Relaxed crystal structures

K3Fe2O4 (Fdd2), relaxed in r2SCAN+U:
{"group": "Fdd2", "cell": {"a": 5.985, "b": 11.438, "c": 16.758}, "sites": [["K", "8a", 0, 0, 0], ["K", "8a", 0, 0, 0.218], ["K", "8a", 0, 0, 0.606], ["Fe", "8a", 0, 0, 0.414], ["Fe", "8a", 0, 0, 0.8001], ["O", "16b", 0.0159, 0.1825, 0.1121], ["O", "16b", 0.1201, 0.1188, 0.7343]]}

FeAu2RhO4 (P2/m), relaxed in r2SCAN+U:
{"group": "P2/m", "cell": {"a": 5.285, "b": 3.086, "c": 6.397, "beta": 105.56}, "sites": [["Fe", "1a", 0, 0, 0], ["Rh", "1e", 0.5, 0.5, 0], ["Au", "1g", 0.5, 0, 0.5], ["Au", "1f", 0, 0.5, 0.5], ["O", "2m", 0.3876, 0, 0.1652], ["O", "2n", 0.8912, 0.5, 0.1649]]}

FeAu2CrO4 (R-3m), relaxed in r2SCAN+U:
{"group": "R-3m", "cell": {"a": 3.044, "c": 36.716}, "sites": [["Fe", "3a", 0, 0, 0], ["Cr", "3b", 0, 0, 0.5], ["Au", "6c", 0, 0, 0.2494], ["O", "6c", 0, 0, 0.193], ["O", "6c", 0, 0, 0.3057]]}

FeAu2AlO4 (C2/m), relaxed in r2SCAN+U:
{"group": "C2/m", "cell": {"a": 12.339, "b": 2.972, "c": 5.199, "beta": 97.83}, "sites": [["Fe", "2a", 0, 0, 0], ["Al", "2d", 0, 0.5, 0.5], ["Au", "4i", 0.2492, 0, 0.7459], ["O", "4i", 0.0789, 0, 0.6782], ["O", "4i", 0.5804, 0, 0.21]]}

FePt2ScO6 (Cccm), relaxed in r2SCAN+U:
{"group": "Cccm", "cell": {"a": 7.13, "b": 9.881, "c": 6.418}, "sites": [["Pt", "4a", 0, 0, 0.25], ["Sc", "4b", 0, 0.5, 0.25], ["Fe", "4e", 0.25, 0.25, 0], ["Pt", "4f", 0.25, 0.75, 0], ["O", "16m", 0.2137, 0.1273, 0.2477], ["O", "8l", -0.0041, 0.3545, 0]]}

FePdPtScO6 (Cccm), relaxed in r2SCAN+U:
{"group": "Cccm", "cell": {"a": 7.1, "b": 9.91, "c": 6.384}, "sites": [["Pd", "4a", 0, 0, 0.25], ["Sc", "4b", 0, 0.5, 0.25], ["Fe", "4e", 0.25, 0.25, 0], ["Pt", "4f", 0.25, 0.75, 0], ["O", "16m", 0.2128, 0.1278, 0.248], ["O", "8l", -0.0044, 0.3547, 0]]}

FePdPtTiO6 (Cccm), relaxed in r2SCAN+U:
{"group": "Cccm", "cell": {"a": 7.235, "b": 10.042, "c": 6.143}, "sites": [["Pd", "4a", 0, 0, 0.25], ["Fe", "4b", 0, 0.5, 0.25], ["Ti", "4e", 0.25, 0.25, 0], ["Pt", "4f", 0.25, 0.75, 0], ["O", "16m", 0.2008, 0.1308, 0.2429], ["O", "8l", -0.0009, 0.345, 0]]}

FeAuO2 (P63/mmc), relaxed in r2SCAN+U:
{"group": "P6_3/mmc", "cell": {"a": 3.066, "c": 12.289}, "sites": [["Au", "2c", "1/3", "2/3", 0.25], ["Fe", "2a", 0, 0, 0], ["O", "4f", "1/3", "2/3", 0.0823]]}

FeAuO2 (P41212), relaxed in r2SCAN+U:
{"group": "P4_12_12", "cell": {"a": 6.22, "c": 6.529}, "sites": [["Fe", "4a", 0.1973, 0.1973, 0], ["Au", "4a", 0.6883, 0.6883, 0], ["O", "8b", 0.3984, 0.264, 0.7948]]}

FeAuO2 (P42/mcm), relaxed in r2SCAN+U:
{"group": "P4_2/mcm", "cell": {"a": 4.644, "c": 5.668}, "sites": [["Fe", "2b", 0, 0, 0.25], ["Au", "2c", 0.5, 0.5, 0], ["O", "4i", 0.1939, 0.1939, 0]]}
